Relaxed structures from a DFT study of the etch step (*Ge)2(*GeF)GeF → (*Ge)2GeF2 + *Ge (F moving from its neighbour; once the site has reacted with 1 F2) on bare Ge(100), with buckled dimers (p(2×2))

They can include metastable forms and reference structures, such as a clean host or a free molecule. Learned potentials proposed many of the starting structures, and made any amorphous part.

A slab (Ge56H16), relaxed in r2SCAN+rVV10 with the first 32 atoms held:
72
Lattice="11.3135 0 0 0 11.3135 0 0 0 22.5" pbc="T T F"
H 3.683 0.842 6.007
H 9.322 0.855 6
H 4.815 1.974 6.007
H 10.459 1.992 6
H 0.855 3.665 6
H 6.498 3.683 6.007
H 1.992 4.802 6
H 7.63 4.815 6.007
H 3.665 6.511 6
H 9.34 6.498 6.007
H 4.802 7.649 6
H 10.472 7.63 6.007
H 0.842 9.34 6.007
H 6.511 9.322 6
H 1.974 10.472 6.007
H 7.649 10.459 6
Ge 2.828 0 6.938
Ge 8.485 0 6.938
Ge 0 2.828 6.938
Ge 5.657 2.828 6.938
Ge 2.828 5.657 6.938
Ge 8.485 5.657 6.938
Ge 0 8.485 6.938
Ge 5.657 8.485 6.938
Ge 1.414 1.414 8.352
Ge 7.071 1.414 8.352
Ge 4.243 4.243 8.352
Ge 9.899 4.243 8.352
Ge 1.414 7.071 8.352
Ge 7.071 7.071 8.352
Ge 4.243 9.899 8.352
Ge 9.899 9.899 8.352
Ge 11.306 0.007 9.76
Ge 8.532 2.781 9.759
Ge 2.781 2.876 9.758
Ge 0.007 5.65 9.761
Ge 5.649 5.664 9.761
Ge 2.875 8.438 9.759
Ge 8.438 8.532 9.759
Ge 5.664 11.306 9.761
Ge 4.215 1.438 11.078
Ge 7.094 4.215 11.078
Ge 9.873 7.096 11.078
Ge 1.438 9.873 11.078
Ge 9.923 1.392 11.263
Ge 1.392 4.266 11.263
Ge 4.266 7.049 11.263
Ge 7.048 9.923 11.263
Ge 2.826 -0.001 12.465
Ge 5.655 2.825 12.465
Ge 8.483 5.656 12.464
Ge 11.312 8.485 12.466
Ge 8.486 0 12.721
Ge 0.001 2.829 12.72
Ge 2.829 5.657 12.72
Ge 5.657 8.487 12.72
Ge 1.567 1.446 14.058
Ge 7.105 1.567 14.059
Ge 4.212 4.091 14.057
Ge 9.75 4.215 14.055
Ge 7.223 7.103 14.057
Ge 1.449 7.226 14.058
Ge 9.87 9.748 14.058
Ge 4.092 9.872 14.056
Ge 4.965 0.698 14.841
Ge 6.353 4.963 14.838
Ge 10.623 6.354 14.839
Ge 0.697 10.619 14.841
Ge 3.272 2.388 15.669
Ge 8.046 3.274 15.667
Ge 8.928 8.043 15.669
Ge 2.389 8.931 15.67

A slab (F2Ge56H16), relaxed in r2SCAN+rVV10 with the first 32 atoms held:
74
Lattice="11.3135 0 0 0 11.3135 0 0 0 22.5" pbc="T T F"
H 3.683 0.842 6.007
H 9.322 0.855 6
H 4.815 1.974 6.007
H 10.459 1.992 6
H 0.855 3.665 6
H 6.498 3.683 6.007
H 1.992 4.802 6
H 7.63 4.815 6.007
H 3.665 6.511 6
H 9.34 6.498 6.007
H 4.802 7.649 6
H 10.472 7.63 6.007
H 0.842 9.34 6.007
H 6.511 9.322 6
H 1.974 10.472 6.007
H 7.649 10.459 6
Ge 2.828 0 6.938
Ge 8.485 0 6.938
Ge 0 2.828 6.938
Ge 5.657 2.828 6.938
Ge 2.828 5.657 6.938
Ge 8.485 5.657 6.938
Ge 0 8.485 6.938
Ge 5.657 8.485 6.938
Ge 1.414 1.414 8.352
Ge 7.071 1.414 8.352
Ge 4.243 4.243 8.352
Ge 9.899 4.243 8.352
Ge 1.414 7.071 8.352
Ge 7.071 7.071 8.352
Ge 4.243 9.899 8.352
Ge 9.899 9.899 8.352
Ge 11.299 0.018 9.753
Ge 8.501 2.797 9.763
Ge 2.799 2.86 9.762
Ge 0.009 5.653 9.761
Ge 5.641 5.667 9.758
Ge 2.867 8.457 9.758
Ge 8.449 8.522 9.768
Ge 5.684 11.284 9.757
Ge 4.253 1.422 11.072
Ge 7.075 4.244 11.106
Ge 9.879 7.082 11.101
Ge 1.422 9.893 11.085
Ge 9.899 1.393 11.236
Ge 1.401 4.257 11.245
Ge 4.269 7.07 11.244
Ge 7.057 9.903 11.28
Ge 5.681 2.774 12.493
Ge 8.472 5.678 12.491
Ge 0.013 8.484 12.485
Ge 2.901 11.271 12.455
Ge 8.491 0.012 12.719
Ge 11.254 2.872 12.671
Ge 2.809 5.689 12.682
Ge 5.675 8.445 12.741
Ge 1.397 1.354 13.969
Ge 4.352 4.292 14.005
Ge 7.154 1.59 14.076
Ge 9.708 4.202 14.076
Ge 7.218 7.042 14.082
Ge 1.443 7.213 14.078
Ge 9.838 9.734 14.066
Ge 4.096 9.824 14.052
Ge 3.493 2.198 14.807
Ge 10.601 6.345 14.83
Ge 0.701 10.491 14.848
Ge 5.259 0.402 15.102
Ge 6.364 5.035 15.264
Ge 8.917 8.03 15.663
Ge 2.443 8.877 15.706
Ge 8.108 3.203 15.766
F 5.426 0.202 16.838
F 5.705 5.558 16.813

A slab (F2Ge56H16), relaxed in r2SCAN+rVV10 with the first 32 atoms held:
74
Lattice="11.3135 0 0 0 11.3135 0 0 0 22.5" pbc="T T F"
H 3.683 0.842 6.007
H 9.322 0.855 6
H 4.815 1.974 6.007
H 10.459 1.992 6
H 0.855 3.665 6
H 6.498 3.683 6.007
H 1.992 4.802 6
H 7.63 4.815 6.007
H 3.665 6.511 6
H 9.34 6.498 6.007
H 4.802 7.649 6
H 10.472 7.63 6.007
H 0.842 9.34 6.007
H 6.511 9.322 6
H 1.974 10.472 6.007
H 7.649 10.459 6
Ge 2.828 0 6.938
Ge 8.485 0 6.938
Ge 0 2.828 6.938
Ge 5.657 2.828 6.938
Ge 2.828 5.657 6.938
Ge 8.485 5.657 6.938
Ge 0 8.485 6.938
Ge 5.657 8.485 6.938
Ge 1.414 1.414 8.352
Ge 7.071 1.414 8.352
Ge 4.243 4.243 8.352
Ge 9.899 4.243 8.352
Ge 1.414 7.071 8.352
Ge 7.071 7.071 8.352
Ge 4.243 9.899 8.352
Ge 9.899 9.899 8.352
Ge 11.305 0.009 9.756
Ge 8.524 2.793 9.757
Ge 2.783 2.874 9.763
Ge 0.014 5.643 9.761
Ge 5.647 5.666 9.756
Ge 2.864 8.447 9.757
Ge 8.449 8.521 9.76
Ge 5.66 11.31 9.766
Ge 4.215 1.442 11.096
Ge 7.092 4.231 11.084
Ge 9.887 7.085 11.084
Ge 1.426 9.878 11.084
Ge 9.926 1.404 11.245
Ge 4.253 7.045 11.245
Ge 1.395 4.261 11.273
Ge 7.056 9.914 11.253
Ge 5.666 2.833 12.481
Ge 8.515 5.628 12.462
Ge 0.029 8.456 12.464
Ge 2.825 11.304 12.479
Ge 8.476 0.023 12.691
Ge 11.303 2.823 12.726
Ge 2.833 5.668 12.725
Ge 5.633 8.495 12.692
Ge 7.117 7.01 13.997
Ge 9.958 9.854 14
Ge 1.572 1.46 14.069
Ge 7.109 1.564 14.071
Ge 4.194 4.083 14.07
Ge 9.742 4.211 14.055
Ge 1.447 7.228 14.055
Ge 4.093 9.864 14.07
Ge 4.968 0.69 14.845
Ge 6.35 4.87 14.874
Ge 0.784 10.619 14.874
Ge 10.87 6.102 15.151
Ge 9.082 7.887 15.19
Ge 3.274 2.382 15.685
Ge 8.09 3.233 15.699
Ge 2.424 8.883 15.698
F 11.24 5.733 16.828
F 8.631 8.336 16.824

A slab (F2Ge56H16), relaxed in r2SCAN+rVV10 with the first 32 atoms held:
74
Lattice="11.3135 0 0 0 11.3135 0 0 0 22.5" pbc="T T F"
H 3.683 0.842 6.007
H 9.322 0.855 6
H 4.815 1.974 6.007
H 10.459 1.992 6
H 0.855 3.665 6
H 6.498 3.683 6.007
H 1.992 4.802 6
H 7.63 4.815 6.007
H 3.665 6.511 6
H 9.34 6.498 6.007
H 4.802 7.649 6
H 10.472 7.63 6.007
H 0.842 9.34 6.007
H 6.511 9.322 6
H 1.974 10.472 6.007
H 7.649 10.459 6
Ge 2.828 0 6.938
Ge 8.485 0 6.938
Ge 0 2.828 6.938
Ge 5.657 2.828 6.938
Ge 2.828 5.657 6.938
Ge 8.485 5.657 6.938
Ge 0 8.485 6.938
Ge 5.657 8.485 6.938
Ge 1.414 1.414 8.352
Ge 7.071 1.414 8.352
Ge 4.243 4.243 8.352
Ge 9.899 4.243 8.352
Ge 1.414 7.071 8.352
Ge 7.071 7.071 8.352
Ge 4.243 9.899 8.352
Ge 9.899 9.899 8.352
Ge 8.518 2.806 9.747
Ge 11.302 0.001 9.763
Ge 2.792 2.865 9.763
Ge 0.019 5.641 9.761
Ge 5.648 5.671 9.762
Ge 2.868 8.439 9.757
Ge 8.445 8.526 9.757
Ge 5.655 11.307 9.769
Ge 4.22 1.439 11.109
Ge 7.075 4.211 11.091
Ge 9.863 7.065 11.073
Ge 1.431 9.864 11.096
Ge 9.915 1.418 11.224
Ge 1.424 4.276 11.265
Ge 4.258 7.059 11.257
Ge 7.044 9.907 11.255
Ge 5.614 2.869 12.495
Ge 8.436 5.694 12.465
Ge 11.278 8.456 12.471
Ge 2.809 11.306 12.494
Ge 8.462 0.051 12.661
Ge 0.013 2.821 12.682
Ge 2.896 5.622 12.742
Ge 5.653 8.485 12.724
Ge 7.042 1.532 14.043
Ge 9.802 4.259 13.984
Ge 1.541 7.251 14.028
Ge 9.954 9.924 13.989
Ge 1.589 1.516 14.08
Ge 4.388 4.208 14.128
Ge 6.994 6.896 14.06
Ge 4.105 9.885 14.073
Ge 10.79 6.29 14.81
Ge 4.898 0.741 14.851
Ge 0.779 10.684 14.876
Ge 8.946 7.988 15.104
Ge 7.79 3.554 15.283
Ge 3.292 2.496 15.642
Ge 5.988 5.32 15.745
Ge 2.421 8.931 15.688
F 8.442 2.946 16.802
F 8.766 8.275 16.825

A slab (F2Ge56H16), relaxed in r2SCAN+rVV10 with the first 32 atoms held:
74
Lattice="11.3135 0 0 0 11.3135 0 0 0 25" pbc="T T F"
H 3.683 0.842 6.007
H 9.322 0.855 6
H 4.815 1.974 6.007
H 10.459 1.992 6
H 0.855 3.665 6
H 6.498 3.683 6.007
H 1.992 4.802 6
H 7.63 4.815 6.007
H 3.665 6.511 6
H 9.34 6.498 6.007
H 4.802 7.649 6
H 10.472 7.63 6.007
H 0.842 9.34 6.007
H 6.511 9.322 6
H 1.974 10.472 6.007
H 7.649 10.459 6
Ge 2.828 0 6.938
Ge 8.485 0 6.938
Ge 0 2.828 6.938
Ge 5.657 2.828 6.938
Ge 2.828 5.657 6.938
Ge 8.485 5.657 6.938
Ge 0 8.485 6.938
Ge 5.657 8.485 6.938
Ge 1.414 1.414 8.352
Ge 7.071 1.414 8.352
Ge 4.243 4.243 8.352
Ge 9.899 4.243 8.352
Ge 1.414 7.071 8.352
Ge 7.071 7.071 8.352
Ge 4.243 9.899 8.352
Ge 9.899 9.899 8.352
Ge 11.305 0.009 9.756
Ge 8.524 2.792 9.757
Ge 2.783 2.874 9.764
Ge 0.015 5.642 9.761
Ge 5.648 5.665 9.757
Ge 2.864 8.446 9.757
Ge 8.45 8.521 9.76
Ge 5.662 11.309 9.766
Ge 4.215 1.44 11.096
Ge 7.092 4.229 11.084
Ge 9.887 7.085 11.084
Ge 1.426 9.878 11.083
Ge 9.926 1.404 11.246
Ge 4.253 7.045 11.246
Ge 1.396 4.261 11.274
Ge 7.056 9.914 11.254
Ge 5.668 2.829 12.481
Ge 8.517 5.625 12.461
Ge 0.031 8.455 12.463
Ge 2.826 11.302 12.479
Ge 8.478 0.022 12.693
Ge 11.304 2.822 12.727
Ge 2.833 5.668 12.727
Ge 5.634 8.493 12.693
Ge 7.119 7.009 13.995
Ge 9.959 9.851 13.999
Ge 1.574 1.457 14.069
Ge 7.111 1.562 14.073
Ge 4.196 4.081 14.069
Ge 9.744 4.211 14.056
Ge 1.448 7.229 14.058
Ge 4.094 9.863 14.071
Ge 4.97 0.69 14.844
Ge 6.351 4.87 14.872
Ge 0.785 10.617 14.877
Ge 10.87 6.102 15.155
Ge 9.08 7.888 15.191
Ge 3.275 2.38 15.683
Ge 8.092 3.232 15.7
Ge 2.426 8.881 15.702
F 11.238 5.733 16.832
F 8.628 8.338 16.825

A slab (F2Ge56H16), relaxed in r2SCAN+rVV10 with the first 32 atoms held:
74
Lattice="11.3135 0 0 0 11.3135 0 0 0 25" pbc="T T F"
H 3.683 0.842 6.007
H 9.322 0.855 6
H 4.815 1.974 6.007
H 10.459 1.992 6
H 0.855 3.665 6
H 6.498 3.683 6.007
H 1.992 4.802 6
H 7.63 4.815 6.007
H 3.665 6.511 6
H 9.34 6.498 6.007
H 4.802 7.648 6
H 10.472 7.63 6.007
H 0.842 9.34 6.007
H 6.511 9.322 6
H 1.974 10.472 6.007
H 7.648 10.459 6
Ge 2.828 0 6.938
Ge 8.485 0 6.938
Ge 0 2.828 6.938
Ge 5.657 2.828 6.938
Ge 2.828 5.657 6.938
Ge 8.485 5.657 6.938
Ge 0 8.485 6.938
Ge 5.657 8.485 6.938
Ge 1.414 1.414 8.352
Ge 7.071 1.414 8.352
Ge 4.243 4.243 8.352
Ge 9.899 4.243 8.352
Ge 1.414 7.071 8.352
Ge 7.071 7.071 8.352
Ge 4.243 9.899 8.352
Ge 9.899 9.899 8.352
Ge 11.304 0 9.76
Ge 8.522 2.805 9.755
Ge 2.782 2.875 9.757
Ge 0.017 5.64 9.761
Ge 5.656 5.666 9.76
Ge 2.852 8.449 9.756
Ge 8.442 8.528 9.756
Ge 5.664 11.306 9.766
Ge 4.213 1.441 11.084
Ge 7.108 4.244 11.11
Ge 9.882 7.089 11.068
Ge 1.411 9.861 11.11
Ge 9.926 1.414 11.224
Ge 4.243 7.045 11.224
Ge 1.401 4.257 11.27
Ge 7.056 9.915 11.263
Ge 5.672 2.826 12.473
Ge 8.547 5.665 12.502
Ge 11.305 8.423 12.505
Ge 2.827 11.298 12.473
Ge 8.486 0.05 12.673
Ge 11.309 2.814 12.712
Ge 2.844 5.662 12.713
Ge 5.607 8.486 12.673
Ge 7.058 6.99 13.982
Ge 9.979 9.912 13.985
Ge 1.589 1.465 14.056
Ge 7.109 1.559 14.056
Ge 4.191 4.065 14.056
Ge 9.84 4.234 14.098
Ge 1.431 7.136 14.102
Ge 4.1 9.867 14.055
Ge 4.99 0.671 14.853
Ge 6.34 4.839 14.883
Ge 0.815 10.631 14.888
Ge 10.591 6.387 14.969
Ge 8.455 8.513 15.295
F 7.202 9.765 15.584
Ge 3.281 2.375 15.687
Ge 8.108 3.231 15.665
Ge 2.432 8.868 15.669
F 8.764 8.205 16.98
